Relaxed point defects in Zr2AlC (P63/mmc)

Each is one defect in a periodic cell, named by the atoms that it adds and removes. Nearby atoms may have rearranged, and its site needn't be the most stable one. Unless it was free, the lattice is the bulk crystal's, which may come from another functional.

One interstitial He atom (Al14C14HeZr28), relaxed in r2SCAN with the lattice free:
57
Lattice="6.6482 5.7575 0 1.6621 -8.6363 0 0 0 -14.5962" pbc="T T T"
C 3.322 -5.778 -14.591
C 0.018 0.008 -14.591
C 3.308 0.012 -14.591
Zr 4.999 -4.784 -13.371
Zr 3.33 -1.938 -13.371
Zr 6.629 -1.915 -13.371
Zr 1.667 -4.779 -13.334
Zr 5 0.946 -13.334
Zr 1.662 0.96 -13.307
Zr 6.629 3.833 -13.334
Al 3.478 -3.907 -10.954
Al 6.63 -3.671 -10.954
Al 1.707 -1.662 -10.955
Al 4.85 -1.059 -10.954
Al 7.68 -0.647 -10.955
He 1.662 0.96 -10.955
Al 6.648 1.919 -10.954
Al 3.91 2.309 -10.955
Zr 1.667 -4.779 -8.575
Zr 5 0.946 -8.575
Zr 1.662 0.96 -8.604
Zr 6.629 3.833 -8.575
Zr 4.999 -4.784 -8.538
Zr 3.33 -1.938 -8.538
Zr 6.629 -1.915 -8.538
C 3.322 -5.778 -7.318
C 1.655 -2.876 -7.28
C 4.986 -2.879 -7.257
C 0.019 0.009 -7.318
C 3.307 0.012 -7.318
C 6.654 0.005 -7.28
C 4.987 2.872 -7.28
Zr 1.668 -6.718 -6.043
Zr 3.32 -3.849 -6.019
Zr 6.659 -3.837 -6.019
Zr 1.66 -0.954 -6.043
Zr 4.979 -0.951 -6.019
Zr 3.32 1.915 -6.043
Zr 6.648 1.919 -6.032
Al 1.663 -4.841 -3.656
Al 4.986 -4.833 -3.656
Al 3.294 -1.902 -3.656
Al 6.679 -1.902 -3.656
Al 1.662 0.96 -3.656
Al 4.948 0.981 -3.656
Al 6.686 3.86 -3.656
Zr 1.668 -6.718 -1.27
Zr 3.32 -3.849 -1.294
Zr 6.659 -3.837 -1.294
Zr 1.66 -0.954 -1.27
Zr 4.979 -0.951 -1.294
Zr 3.321 1.915 -1.27
Zr 6.648 1.919 -1.281
C 4.986 -2.879 -0.056
C 1.655 -2.876 -0.032
C 6.654 0.005 -0.032
C 4.987 2.872 -0.032

One interstitial Ni atom (Al18C18NiZr36), relaxed in r2SCAN with the lattice free:
73
Lattice="4.9824 8.6298 0 4.9824 -8.6298 0 0 0 -14.5862" pbc="T T T"
C 4.984 2.875 -14.528
Zr 4.984 -4.804 -13.368
Zr 3.316 -1.915 -13.368
Zr 6.652 -1.915 -13.368
Zr 1.651 0.951 -13.373
Zr 8.317 0.951 -13.373
Zr 4.984 6.724 -13.373
Zr 4.984 0.938 -13.312
Zr 3.306 3.844 -13.312
Zr 6.662 3.844 -13.312
Al 4.984 -6.716 -10.966
Al 3.379 -3.804 -10.966
Al 6.589 -3.804 -10.966
Al 1.66 -0.959 -10.966
Al 4.984 -1.025 -10.966
Al 8.308 -0.959 -10.966
Al 3.247 1.873 -10.966
Al 6.721 1.873 -10.966
Al 4.984 4.881 -10.966
Zr 4.984 -4.804 -8.565
Zr 3.316 -1.915 -8.565
Zr 6.652 -1.915 -8.565
Zr 4.984 0.938 -8.621
Zr 1.651 0.951 -8.559
Zr 8.317 0.951 -8.559
Zr 3.306 3.844 -8.621
Zr 6.662 3.844 -8.621
Zr 4.984 6.724 -8.559
C 4.984 2.875 -7.404
C 3.327 -5.755 -7.318
C 6.641 -5.755 -7.318
C 1.664 -2.874 -7.318
C 4.984 -2.878 -7.306
C 8.304 -2.874 -7.318
C 0.002 -0.001 -7.29
C 3.321 -0.004 -7.318
C 6.647 -0.004 -7.318
Zr 3.357 1.936 -6.107
Zr 6.611 1.936 -6.107
Zr 4.984 4.754 -6.107
Zr 4.984 -6.73 -5.992
Zr 3.311 -3.844 -6.048
Zr 6.657 -3.844 -6.048
Zr 1.648 -0.952 -5.992
Zr 8.32 -0.952 -5.992
Zr 4.984 -0.946 -6.048
Al 4.984 -4.663 -3.673
Al 3.438 -1.985 -3.673
Al 6.53 -1.985 -3.673
Ni 0.002 -0.001 -3.673
Al 4.984 1.023 -3.673
Al 2.007 1.157 -3.673
Al 7.961 1.157 -3.673
Al 3.38 3.802 -3.673
Al 6.588 3.802 -3.673
Al 4.984 6.313 -3.673
Zr 4.984 -6.73 -1.355
Zr 1.648 -0.952 -1.355
Zr 8.32 -0.952 -1.355
Zr 3.311 -3.844 -1.298
Zr 6.657 -3.844 -1.298
Zr 4.984 -0.946 -1.298
Zr 3.357 1.936 -1.239
Zr 6.611 1.936 -1.239
Zr 4.984 4.754 -1.239
C 0.002 -0.001 -0.056
C 3.327 -5.755 -0.029
C 6.641 -5.755 -0.029
C 1.664 -2.874 -0.029
C 4.984 -2.878 -0.041
C 8.304 -2.874 -0.029
C 3.321 -0.004 -0.029
C 6.647 -0.004 -0.029

One interstitial B atom (Al18BC18Zr36), relaxed in r2SCAN with the lattice free:
73
Lattice="4.9804 8.6263 0 4.9804 -8.6263 0 0 0 -14.5058" pbc="T T T"
C 4.98 -2.904 -14.495
C 3.315 -0.019 -14.495
C 1.662 2.855 -14.464
C 4.976 2.86 -14.495
C 8.308 2.86 -14.495
C 3.324 5.723 -14.495
C 4.989 8.608 -14.495
Zr 6.642 -1.914 -13.266
Zr 5.003 0.925 -13.266
Zr 8.281 0.925 -13.266
Zr 3.328 -1.934 -13.239
Zr 6.642 3.806 -13.239
Zr 4.976 6.692 -13.239
Zr 5.003 -4.826 -13.148
Zr 1.662 0.962 -13.148
Zr 3.3 3.801 -13.148
Al 4.73 -6.876 -10.888
Al 3.176 -3.77 -10.888
Al 6.642 -3.564 -10.888
Al 1.662 -1.148 -10.888
Al 4.982 -0.979 -10.888
Al 8.302 -0.979 -10.888
Al 3.574 1.75 -10.888
Al 6.642 1.896 -10.888
B 1.662 2.855 -10.888
Al 5.128 4.856 -10.888
Zr 5.003 -4.826 -8.627
Zr 1.662 0.962 -8.628
Zr 3.3 3.801 -8.628
Zr 3.328 -1.934 -8.536
Zr 6.642 -1.914 -8.509
Zr 5.003 0.925 -8.509
Zr 8.281 0.925 -8.509
Zr 6.642 3.806 -8.536
Zr 4.976 6.692 -8.536
C 4.98 -2.904 -7.281
C 3.315 -0.019 -7.281
C 1.662 2.855 -7.311
C 4.976 2.86 -7.281
C 8.308 2.86 -7.281
C 3.324 5.723 -7.281
C 6.642 5.73 -7.265
C 4.989 8.608 -7.281
C 6.642 -0.021 -7.227
Zr 4.993 -6.724 -6.047
Zr 3.336 -3.863 -6.028
Zr 6.642 -3.867 -6.047
Zr 1.662 -0.963 -6.028
Zr 4.969 -0.987 -5.989
Zr 8.315 -0.987 -5.989
Zr 3.311 1.902 -6.047
Zr 6.642 1.91 -5.989
Zr 4.968 4.763 -6.028
Al 5.002 -4.825 -3.635
Al 3.293 -1.955 -3.635
Al 6.642 -2.019 -3.635
Al 1.662 0.96 -3.635
Al 4.912 0.978 -3.635
Al 8.373 0.978 -3.635
Al 3.302 3.802 -3.635
Al 6.642 3.846 -3.635
Al 5.011 6.672 -3.635
Zr 4.969 -0.987 -1.28
Zr 8.315 -0.987 -1.28
Zr 6.642 1.911 -1.28
Zr 4.993 -6.724 -1.222
Zr 3.336 -3.863 -1.242
Zr 6.642 -3.867 -1.222
Zr 1.662 -0.963 -1.242
Zr 3.311 1.902 -1.222
Zr 4.968 4.763 -1.242
C 6.642 -0.021 -0.042
C 6.642 5.73 -0.005

One interstitial N atom (Al18C18NZr36), relaxed in r2SCAN with the lattice free:
73
Lattice="4.9797 8.625 0 4.9797 -8.625 0 0 0 -14.5876" pbc="T T T"
Zr 4.976 -4.818 -13.364
Zr 1.643 0.955 -13.364
Zr 8.309 0.955 -13.364
Zr 3.314 -1.929 -13.326
Zr 6.637 -1.929 -13.326
Zr 4.976 0.949 -13.326
Zr 3.313 3.821 -13.338
Zr 6.638 3.821 -13.338
Zr 4.976 6.701 -13.338
Al 4.976 -6.719 -10.955
Al 3.347 -3.89 -10.955
Al 6.604 -3.89 -10.955
Al 4.976 -0.969 -10.955
Al 1.632 -0.919 -10.955
Al 8.319 -0.919 -10.955
Al 3.26 1.901 -10.955
Al 6.691 1.901 -10.955
Al 4.976 4.781 -10.955
Zr 3.314 -1.929 -8.584
Zr 6.637 -1.929 -8.584
Zr 4.976 0.949 -8.584
Zr 3.313 3.821 -8.573
Zr 6.638 3.821 -8.573
Zr 4.976 6.701 -8.573
Zr 4.976 -4.818 -8.546
Zr 1.643 0.955 -8.546
Zr 8.309 0.955 -8.546
C 4.976 -2.89 -7.322
C 3.312 -0.009 -7.322
C 6.639 -0.009 -7.322
C 1.656 2.864 -7.283
C 4.976 2.865 -7.316
C 8.295 2.864 -7.283
C 3.317 5.738 -7.316
C 6.634 5.738 -7.316
C 4.976 8.614 -7.283
Zr 4.976 -0.969 -6.063
Zr 3.312 -3.83 -6.045
Zr 6.639 -3.83 -6.045
Zr 1.666 -0.98 -6.045
Zr 8.285 -0.98 -6.045
Zr 3.33 1.902 -6.045
Zr 6.621 1.902 -6.045
Zr 4.976 4.781 -6.048
Zr 4.976 -6.719 -5.888
N 4.976 -6.719 -3.661
Al 4.976 -4.735 -3.661
Al 3.372 -1.895 -3.661
Al 6.579 -1.895 -3.661
Al 1.714 0.913 -3.661
Al 4.976 0.882 -3.661
Al 8.237 0.913 -3.661
Al 3.298 3.812 -3.661
Al 6.653 3.812 -3.661
Al 4.976 6.718 -3.661
Zr 4.976 -6.719 -1.435
Zr 3.312 -3.83 -1.277
Zr 6.639 -3.83 -1.277
Zr 1.666 -0.98 -1.277
Zr 4.976 -0.969 -1.26
Zr 8.285 -0.98 -1.277
Zr 3.33 1.902 -1.277
Zr 6.621 1.902 -1.277
Zr 4.976 4.781 -1.275
C 4.976 -2.89 0
C 3.312 -0.009 0
C 6.639 -0.009 0
C 1.656 2.864 -0.039
C 4.976 2.865 -0.006
C 8.295 2.864 -0.039
C 3.317 5.738 -0.006
C 6.634 5.738 -0.006
C 4.976 8.614 -0.039

One interstitial Li atom (Al18C18LiZr36), relaxed in r2SCAN with the lattice free:
73
Lattice="9.9747 0.0003 0 4.9871 -8.6388 0 0 0 -14.6153" pbc="T T T"
C 8.302 -8.634 -14.573
C 13.29 -5.754 -14.6
Zr 8.312 -4.756 -13.407
Zr 6.668 -1.942 -13.407
Zr 9.928 -1.925 -13.406
Zr 6.635 -7.651 -13.328
Zr 9.987 -7.681 -13.327
Zr 13.307 -7.689 -13.34
Zr 4.982 -4.772 -13.342
Zr 11.606 -4.801 -13.342
Zr 3.298 -1.93 -13.327
Li 8.298 -8.633 -10.958
Al 11.748 -6.702 -10.958
Al 4.915 -6.606 -10.958
Al 8.761 -6.223 -10.958
Al 3.263 -3.944 -10.958
Al 6.772 -3.92 -10.958
Al 9.969 -3.677 -10.958
Al 5.175 -1.591 -10.958
Al 8.158 -1.037 -10.958
Al 0.988 -0.788 -10.958
Zr 6.635 -7.651 -8.587
Zr 9.987 -7.681 -8.588
Zr 13.307 -7.689 -8.575
Zr 4.982 -4.772 -8.573
Zr 11.606 -4.801 -8.573
Zr 3.298 -1.93 -8.588
Zr 8.312 -4.756 -8.508
Zr 6.668 -1.942 -8.508
Zr 9.928 -1.925 -8.509
C 4.986 -8.626 -7.288
C 8.302 -8.634 -7.343
C 11.637 -8.637 -7.298
C 9.967 -5.765 -7.288
C 13.29 -5.754 -7.315
C 6.638 -5.744 -7.296
C 4.966 -2.871 -7.288
C 11.62 -2.881 -7.298
C 8.303 -2.874 -7.213
Zr 8.301 -6.727 -6.051
Zr 1.665 -0.95 -6.051
Zr 4.967 -0.946 -6.051
Zr 4.978 -6.707 -6.046
Zr 11.633 -6.718 -6.046
Zr 3.309 -3.837 -6.046
Zr 6.624 -3.84 -5.996
Zr 9.978 -3.845 -5.997
Zr 8.305 -0.937 -5.997
Al 6.638 -7.679 -3.65
Al 9.964 -7.668 -3.65
Al 13.295 -7.611 -3.65
Al 8.295 -4.881 -3.65
Al 4.921 -4.82 -3.65
Al 11.679 -4.83 -3.65
Al 3.323 -1.915 -3.65
Al 6.57 -1.861 -3.65
Al 10.045 -1.879 -3.65
Zr 4.978 -6.707 -1.254
Zr 11.633 -6.718 -1.253
Zr 3.309 -3.837 -1.254
Zr 6.624 -3.84 -1.304
Zr 9.978 -3.845 -1.303
Zr 8.305 -0.937 -1.303
Zr 8.301 -6.727 -1.249
Zr 1.665 -0.95 -1.249
Zr 4.967 -0.946 -1.249
C 8.303 -2.874 -0.087
C 4.986 -8.626 -0.012
C 11.637 -8.636 -0.002
C 9.967 -5.765 -0.012
C 6.638 -5.744 -0.003
C 4.966 -2.871 -0.012
C 11.62 -2.881 -0.002

One interstitial S atom (Al18C18SZr36), relaxed in r2SCAN with the lattice free:
73
Lattice="-5.002 -8.6707 0 -10.0041 0 0 0 -0.0001 -14.3977" pbc="T T T"
C -5.076 -2.921 -14.306
C -1.727 -2.921 -14.306
C -3.402 -0.033 -14.313
Zr -13.406 -7.725 -13.24
Zr -10.096 -7.722 -13.156
Zr -6.711 -7.722 -13.156
Zr -8.404 -4.834 -13.166
Zr -11.738 -4.88 -13.141
Zr -5.069 -4.88 -13.141
Zr -10.039 -1.929 -13.145
Zr -6.769 -1.929 -13.145
Zr -3.402 -1.953 -13.033
Al -11.832 -6.828 -10.78
Al -8.404 -6.754 -10.78
Al -4.975 -6.828 -10.78
Al -3.402 -4.067 -10.78
Al -10.041 -3.861 -10.78
Al -6.767 -3.861 -10.78
Al -8.404 -0.893 -10.78
Al -5.229 -0.899 -10.78
Al -1.574 -0.899 -10.78
Zr -3.402 -1.953 -8.528
Zr -10.096 -7.722 -8.405
Zr -6.711 -7.722 -8.405
Zr -11.738 -4.88 -8.42
Zr -5.069 -4.88 -8.42
Zr -8.404 -4.834 -8.394
Zr -10.039 -1.929 -8.416
Zr -6.769 -1.929 -8.416
Zr -13.406 -7.725 -8.321
C -5.076 -2.921 -7.255
C -1.727 -2.921 -7.255
C -10.081 -5.812 -7.16
C -6.726 -5.812 -7.16
C -3.402 -0.033 -7.247
C -3.402 -5.821 -7.081
C -8.404 -2.894 -7.117
C -6.746 -0.012 -7.082
C -0.057 -0.012 -7.082
Zr -3.402 -3.829 -5.994
Zr -5.035 -1.032 -5.966
Zr -1.768 -1.032 -5.966
Zr -8.404 -6.798 -5.904
Zr -10.101 -3.86 -5.916
Zr -6.706 -3.86 -5.916
Zr -11.713 -6.747 -5.766
Zr -5.094 -6.747 -5.766
Zr -8.404 -0.982 -5.791
Al -9.854 -8.131 -3.581
Al -6.953 -8.131 -3.581
S -13.406 -7.704 -3.581
Al -9.674 -5.509 -3.581
Al -7.134 -5.509 -3.581
Al -11.935 -4.337 -3.581
Al -4.873 -4.337 -3.581
Al -10.298 -2.034 -3.582
Al -6.51 -2.034 -3.581
Al -3.402 -1.924 -3.581
Zr -11.713 -6.747 -1.397
Zr -5.094 -6.747 -1.397
Zr -8.404 -0.982 -1.372
Zr -8.404 -6.798 -1.259
Zr -10.101 -3.86 -1.247
Zr -6.706 -3.86 -1.247
Zr -3.402 -3.828 -1.169
Zr -5.035 -1.032 -1.197
Zr -1.768 -1.032 -1.197
C -3.402 -5.821 -0.082
C -6.746 -0.012 -0.081
C -0.057 -0.012 -0.081
C -10.081 -5.811 -0.003
C -6.726 -5.812 -0.003
C -8.404 -2.894 -0.046

One interstitial O atom (Al18C18OZr36), relaxed in r2SCAN with the lattice free:
73
Lattice="9.9587 0.0045 0.0168 4.9754 -8.6267 0.0168 -0.0248 0.0143 -14.6364" pbc="T T T"
C 8.284 -8.606 -14.611
C 9.951 -5.72 -14.568
C 1.642 -2.866 -14.585
C 8.279 -2.849 -14.598
Zr 6.615 -7.642 -13.36
Zr 13.261 -7.644 -13.354
Zr 4.964 -4.77 -13.371
Zr 3.312 -1.888 -13.365
Zr 6.612 -1.887 -13.372
Zr 9.939 -7.655 -13.348
Zr 8.271 -4.763 -13.335
Zr 11.611 -4.773 -13.315
Zr 9.932 -1.886 -13.335
Al 4.94 -6.675 -10.98
Al 8.277 -6.695 -10.969
Al 11.597 -6.719 -10.956
Al 3.33 -3.792 -10.973
Al 6.595 -3.806 -10.969
Al 9.925 -3.799 -10.963
Al 1.65 -0.929 -10.986
Al 4.95 -0.927 -10.969
Al 8.266 -0.912 -10.969
Zr 6.611 -7.64 -8.622
Zr 9.928 -7.645 -8.564
Zr 13.247 -7.636 -8.568
Zr 4.95 -4.763 -8.585
Zr 8.27 -4.77 -8.593
Zr 11.589 -4.76 -8.608
Zr 3.298 -1.884 -8.581
Zr 6.603 -1.881 -8.589
Zr 9.938 -1.88 -8.593
C 4.952 -8.587 -7.325
C 8.26 -8.592 -7.298
C 11.582 -8.595 -7.301
C 6.602 -5.73 -7.325
C 9.931 -5.717 -7.338
C 13.245 -5.716 -7.318
C 4.948 -2.841 -7.318
C 8.28 -2.849 -7.346
C 11.589 -2.846 -7.338
Zr 11.593 -6.66 -6.064
Zr 3.278 -3.818 -6.08
Zr 6.623 -3.779 -6.07
Zr 9.938 -3.807 -6.069
Zr 8.257 -0.95 -6.07
Zr 1.623 -0.903 -6.062
Zr 4.979 -6.698 -6.031
Zr 8.241 -6.685 -6.045
Zr 4.958 -0.931 -6.005
O 6.538 -7.598 -4.912
Al 4.958 -4.335 -3.657
Al 3.183 -2.085 -3.651
Al 6.727 -1.953 -3.658
Al 12.881 -7.856 -3.64
Al 10.045 -7.445 -3.634
Al 8.382 -4.659 -3.634
Al 11.552 -4.739 -3.641
Al 9.898 -2.033 -3.634
Al 7.367 -8.077 -3.435
Zr 4.99 -6.704 -1.293
Zr 6.657 -3.823 -1.256
Zr 8.311 -0.958 -1.256
Zr 4.979 -0.944 -1.315
Zr 8.337 -6.67 -1.206
Zr 11.622 -6.683 -1.222
Zr 3.313 -3.832 -1.238
Zr 9.974 -3.828 -1.213
Zr 1.658 -0.994 -1.223
C 4.982 -8.606 0.001
C 11.617 -8.62 0.02
C 3.346 -5.755 -0.001
C 6.633 -5.746 0.001
C 4.987 -2.859 0.003

One interstitial Cl atom (Al18C18ClZr36), relaxed in r2SCAN with the lattice free:
73
Lattice="-5.0036 -8.6736 -0.0004 -10.0073 0 0 0 -0.0007 -14.4483" pbc="T T T"
C -9.947 -5.816 -14.42
C -6.592 -5.816 -14.42
C -3.266 -0.038 -14.356
C -11.6 -2.922 -14.342
C -4.938 -2.922 -14.342
Zr -13.273 -7.729 -13.259
Zr -9.955 -7.732 -13.178
Zr -6.583 -7.732 -13.178
Zr -11.605 -4.876 -13.16
Zr -4.933 -4.876 -13.16
Zr -8.269 -4.838 -13.187
Zr -9.913 -1.933 -13.163
Zr -6.626 -1.933 -13.163
Zr -3.266 -1.953 -13.078
Al -11.688 -6.827 -10.802
Al -8.269 -6.767 -10.802
Al -4.851 -6.827 -10.802
Al -3.266 -4.036 -10.802
Al -9.91 -3.866 -10.802
Al -6.629 -3.866 -10.802
Al -8.269 -0.907 -10.802
Al -5.062 -0.915 -10.802
Al -1.469 -0.915 -10.802
Zr -3.266 -1.955 -8.527
Zr -9.955 -7.734 -8.426
Zr -6.583 -7.734 -8.426
Zr -11.605 -4.878 -8.445
Zr -4.933 -4.878 -8.445
Zr -8.269 -4.84 -8.418
Zr -9.913 -1.935 -8.442
Zr -6.626 -1.935 -8.442
Zr -13.273 -7.731 -8.345
C -11.6 -2.924 -7.263
C -4.938 -2.924 -7.263
C -9.947 -5.818 -7.185
C -6.592 -5.818 -7.185
C -3.266 -0.039 -7.248
C -13.273 -5.824 -7.108
C -8.269 -2.899 -7.149
C -9.932 -0.015 -7.111
C -6.607 -0.015 -7.111
Zr -3.266 -3.839 -6.001
Zr -4.909 -1.034 -5.966
Zr -1.622 -1.034 -5.966
Zr -8.269 -6.8 -5.917
Zr -9.966 -3.866 -5.938
Zr -6.573 -3.866 -5.938
Zr -8.269 -1.021 -5.858
Zr -11.548 -6.735 -5.829
Zr -4.991 -6.735 -5.829
Al -9.713 -8.13 -3.579
Al -6.825 -8.13 -3.579
Cl -13.273 -7.655 -3.571
Al -9.54 -5.501 -3.578
Al -6.999 -5.501 -3.578
Al -11.789 -4.301 -3.578
Al -4.75 -4.301 -3.578
Al -10.11 -2.052 -3.578
Al -6.428 -2.052 -3.578
Al -3.266 -1.916 -3.578
Zr -11.549 -6.733 -1.327
Zr -4.99 -6.733 -1.327
Zr -8.269 -1.018 -1.298
Zr -8.269 -6.798 -1.239
Zr -9.966 -3.863 -1.218
Zr -6.573 -3.863 -1.218
Zr -3.266 -3.836 -1.155
Zr -4.909 -1.032 -1.19
Zr -1.622 -1.032 -1.19
C -13.273 -5.821 -0.049
C -8.269 -2.896 -0.007
C -9.932 -0.012 -0.045
C -6.607 -0.012 -0.045

One interstitial F atom (Al18C18FZr36), relaxed in r2SCAN with the lattice free:
73
Lattice="-4.9831 -8.6368 0 -9.9662 0 0 0 0 -14.5794" pbc="T T T"
C -9.967 -5.748 -14.569
C -8.308 -2.876 -14.575
C -1.66 -2.876 -14.575
Zr -13.299 -7.668 -13.358
Zr -6.634 -7.668 -13.358
Zr -4.984 -4.801 -13.354
Zr -9.967 -7.679 -13.332
Zr -11.635 -4.795 -13.322
Zr -8.299 -4.795 -13.322
Zr -9.967 -1.907 -13.326
Zr -6.637 -1.908 -13.336
Zr -3.33 -1.908 -13.336
Al -11.674 -6.725 -10.955
Al -8.26 -6.725 -10.955
Al -4.984 -6.707 -10.955
Al -6.609 -3.856 -10.955
Al -3.359 -3.856 -10.955
Al -9.967 -3.832 -10.955
Al -4.984 -0.96 -10.955
Al -8.318 -0.911 -10.955
Al -1.65 -0.911 -10.955
Zr -13.299 -7.668 -8.551
Zr -9.967 -7.679 -8.577
Zr -6.634 -7.668 -8.551
Zr -11.635 -4.795 -8.588
Zr -8.299 -4.795 -8.588
Zr -4.984 -4.801 -8.555
Zr -9.967 -1.907 -8.583
Zr -6.637 -1.908 -8.574
Zr -3.33 -1.908 -8.574
C -11.625 -8.632 -7.315
C -8.309 -8.632 -7.315
C -4.984 -8.613 -7.277
C -6.624 -5.763 -7.282
C -3.344 -5.763 -7.282
C -9.967 -5.748 -7.34
C -8.308 -2.876 -7.335
C -4.984 -2.862 -7.311
C -1.66 -2.876 -7.335
Zr -11.617 -6.703 -6.062
Zr -8.317 -6.703 -6.062
Zr -9.967 -3.836 -6.056
Zr -6.65 -3.825 -6.062
Zr -3.318 -3.825 -6.062
Zr -8.302 -0.973 -6.055
Zr -1.666 -0.973 -6.055
Zr -4.984 -0.938 -5.994
Zr -4.984 -6.713 -5.928
Al -12.704 -8.022 -3.665
Al -7.229 -8.022 -3.665
Al -9.967 -7.437 -3.665
F -4.984 -6.475 -3.665
Al -11.613 -4.748 -3.665
Al -8.321 -4.748 -3.665
Al -4.984 -4.451 -3.665
Al -9.967 -1.96 -3.665
Al -6.716 -2.031 -3.665
Al -3.252 -2.031 -3.665
Zr -4.984 -6.713 -1.401
Zr -11.617 -6.703 -1.267
Zr -8.317 -6.703 -1.267
Zr -9.967 -3.836 -1.273
Zr -6.65 -3.825 -1.267
Zr -3.318 -3.825 -1.267
Zr -8.302 -0.973 -1.275
Zr -1.666 -0.973 -1.275
Zr -4.984 -0.938 -1.336
C -4.984 -8.613 -0.053
C -11.625 -8.632 -0.015
C -8.309 -8.632 -0.015
C -6.624 -5.763 -0.047
C -3.344 -5.763 -0.047
C -4.984 -2.862 -0.019
